Relaxed crystal structures

Hf3Hg2C2 (R-3m), relaxed in r2SCAN:
{"group": "R-3m", "cell": {"a": 3.314, "c": 36.491}, "sites": [["Hf", "3a", 0, 0, 0], ["Hf", "6c", 0, 0, 0.4028], ["C", "6c", 0, 0, 0.2953], ["Hg", "6c", 0, 0, 0.134]]}

Hf3Hg4C2 (P-3m1), relaxed in r2SCAN:
{"group": "P-3m1", "cell": {"a": 3.33, "c": 17.133}, "sites": [["Hf", "1a", 0, 0, 0], ["C", "2d", "1/3", "2/3", 0.0812], ["Hf", "2d", "2/3", "1/3", 0.1464], ["Hg", "2c", 0, 0, 0.2839], ["Hg", "2d", "1/3", "2/3", 0.4272]]}

GaHfTe (P4/nmm), relaxed in PBEsol:
{"group": "P4/nmm", "origin": 2, "cell": {"a": 3.811, "c": 8.562}, "sites": [["Ga", "2a", 0.75, 0.25, 0], ["Hf", "2c", 0.25, 0.25, 0.2553], ["Te", "2c", 0.25, 0.25, 0.6226]]}

Hf12GaC9Bi6 (P-31m), relaxed in r2SCAN:
{"group": "P-31m", "cell": {"a": 5.807, "c": 17.732}, "sites": [["C", "1a", 0, 0, 0], ["C", "2c", "1/3", "2/3", 0], ["Hf", "6k", 0.3332, 0, 0.0719], ["C", "6k", 0.6668, 0, 0.153], ["Hf", "2e", 0, 0, 0.2169], ["Hf", "4h", "1/3", "2/3", 0.216], ["Bi", "6k", 0.3376, 0, 0.3566], ["Ga", "1b", 0, 0, 0.5]]}

Hf3Sn2C2 (P-3m1), relaxed in PBEsol:
{"group": "P-3m1", "cell": {"a": 3.301, "c": 12.544}, "sites": [["Hf", "1a", 0, 0, 0], ["C", "2d", "1/3", "2/3", 0.1086], ["Hf", "2d", "2/3", "1/3", 0.2016], ["Sn", "2c", 0, 0, 0.387]]}

Hf6Hg4C5 (C2/m), relaxed in r2SCAN:
{"group": "C2/m", "cell": {"a": 5.725, "b": 3.304, "c": 26.176, "beta": 89.44}, "sites": [["C", "2a", 0, 0, 0], ["Hf", "4i", 0.6645, 0, 0.0501], ["C", "4i", 0.3289, 0, 0.1024], ["Hf", "4i", -0.0065, 0, 0.1501], ["C", "4i", 0.6577, 0, 0.2064], ["Hf", "4i", 0.3226, 0, 0.2495], ["Hg", "4i", -0.0155, 0, 0.3389], ["Hg", "4i", -0.0071, 0, 0.4456]]}

Hf6Hg4C5 (P-3m1), relaxed in r2SCAN:
{"group": "P-3m1", "cell": {"a": 3.304, "c": 26.191}, "sites": [["C", "1a", 0, 0, 0], ["Hf", "2d", "1/3", "2/3", 0.0501], ["C", "2d", "2/3", "1/3", 0.1024], ["Hf", "2c", 0, 0, 0.1501], ["C", "2d", "1/3", "2/3", 0.2063], ["Hf", "2d", "2/3", "1/3", 0.2494], ["Hg", "2c", 0, 0, 0.3388], ["Hg", "2c", 0, 0, 0.4455]]}

Hf6Hg4C5 (P-3m1), relaxed in PBEsol:
{"group": "P-3m1", "cell": {"a": 3.276, "c": 25.988}, "sites": [["C", "1a", 0, 0, 0], ["Hf", "2d", "1/3", "2/3", 0.0503], ["C", "2d", "2/3", "1/3", 0.1022], ["Hf", "2c", 0, 0, 0.1504], ["C", "2d", "1/3", "2/3", 0.2061], ["Hf", "2d", "2/3", "1/3", 0.2498], ["Hg", "2c", 0, 0, 0.3393], ["Hg", "2c", 0, 0, 0.4458]]}

Hf6Hg5C5 (P-3m1), relaxed in r2SCAN:
{"group": "P-3m1", "cell": {"a": 3.305, "c": 29.033}, "sites": [["C", "1a", 0, 0, 0], ["Hf", "2d", "1/3", "2/3", 0.0452], ["C", "2d", "2/3", "1/3", 0.0923], ["Hf", "2c", 0, 0, 0.1354], ["C", "2d", "1/3", "2/3", 0.186], ["Hf", "2d", "2/3", "1/3", 0.225], ["Hg", "2c", 0, 0, 0.3055], ["Hg", "2c", 0, 0, 0.4014], ["Hg", "1b", 0, 0, 0.5]]}

Hf9Hg5C8 (P-3m1), relaxed in r2SCAN:
{"group": "P-3m1", "cell": {"a": 3.296, "c": 37.088}, "sites": [["Hf", "1a", 0, 0, 0], ["C", "2d", "1/3", "2/3", 0.036], ["Hf", "2d", "2/3", "1/3", 0.0719], ["C", "2c", 0, 0, 0.1081], ["Hf", "2d", "1/3", "2/3", 0.1435], ["C", "2d", "2/3", "1/3", 0.1805], ["Hf", "2c", 0, 0, 0.2145], ["C", "2d", "1/3", "2/3", 0.254], ["Hf", "2d", "2/3", "1/3", 0.2847], ["Hg", "2c", 0, 0, 0.3478], ["Hg", "2c", 0, 0, 0.423], ["Hg", "1b", 0, 0, 0.5]]}

Hf9Hg5C8 (C2/m), relaxed in r2SCAN:
{"group": "C2/m", "cell": {"a": 5.71, "b": 3.297, "c": 37.069, "beta": 90.86}, "sites": [["Hf", "2a", 0, 0, 0], ["C", "4i", 0.6702, 0, 0.036], ["Hf", "4i", 0.3403, 0, 0.0719], ["C", "4i", 0.0106, 0, 0.1082], ["Hf", "4i", 0.6807, 0, 0.1436], ["C", "4i", 0.3509, 0, 0.1805], ["Hf", "4i", 0.0209, 0, 0.2146], ["C", "4i", 0.6915, 0, 0.2541], ["Hf", "4i", 0.3609, 0, 0.2849], ["Hg", "4i", 0.0338, 0, 0.3479], ["Hg", "4i", 0.0219, 0, 0.4231], ["Hg", "2c", 0, 0, 0.5]]}

Hf9Hg5C8 (P-3m1), relaxed in r2SCAN:
{"group": "P-3m1", "cell": {"a": 3.294, "c": 74.676}, "sites": [["Hg", "2c", 0, 0, 0.0187], ["Hf", "2d", "1/3", "2/3", 0.0508], ["C", "2d", "2/3", "1/3", 0.066], ["Hf", "2c", 0, 0, 0.0856], ["C", "2d", "1/3", "2/3", 0.1025], ["Hf", "2d", "2/3", "1/3", 0.1209], ["C", "2c", 0, 0, 0.1385], ["Hf", "2d", "1/3", "2/3", 0.1565], ["C", "2d", "2/3", "1/3", 0.1743], ["Hf", "2c", 0, 0, 0.1922], ["C", "2d", "1/3", "2/3", 0.2101], ["Hf", "2d", "2/3", "1/3", 0.2279], ["C", "2c", 0, 0, 0.2459], ["Hf", "2d", "1/3", "2/3", 0.2635], ["C", "2d", "2/3", "1/3", 0.2818], ["Hf", "2c", 0, 0, 0.2988], ["C", "2d", "1/3", "2/3", 0.3184], ["Hf", "2d", "2/3", "1/3", 0.3336], ["Hg", "2c", 0, 0, 0.3649], ["Hg", "2c", 0, 0, 0.4024], ["Hg", "2c", 0, 0, 0.4412], ["Hg", "2c", 0, 0, 0.4803]]}

Hf9Hg5C8 (C2/m), relaxed in r2SCAN:
{"group": "C2/m", "cell": {"a": 5.71, "b": 3.296, "c": 73.628, "beta": 92.32}, "sites": [["Hg", "4i", 0.1751, 0, 0.0162], ["Hf", "4i", 0.525, 0, 0.0482], ["C", "4i", 0.8665, 0, 0.0638], ["Hf", "4i", 0.2101, 0, 0.0836], ["C", "4i", 0.5524, 0, 0.1008], ["Hf", "4i", 0.8955, 0, 0.1194], ["C", "4i", 0.2381, 0, 0.1373], ["Hf", "4i", 0.581, 0, 0.1555], ["C", "4i", 0.9238, 0, 0.1736], ["Hf", "4i", 0.2665, 0, 0.1918], ["C", "4i", 0.6094, 0, 0.2099], ["Hf", "4i", 0.9521, 0, 0.228], ["C", "4i", 0.295, 0, 0.2463], ["Hf", "4i", 0.6376, 0, 0.2641], ["C", "4i", -0.0193, 0, 0.2827], ["Hf", "4i", 0.323, 0, 0.2999], ["C", "4i", 0.6667, 0, 0.3198], ["Hf", "4i", 0.0079, 0, 0.3352], ["Hg", "4i", 0.3566, 0, 0.367], ["Hg", "4i", 0.2631, 0, 0.4041], ["Hg", "4i", 0.116, 0, 0.4413], ["Hg", "4i", 0.037, 0, 0.4804]]}
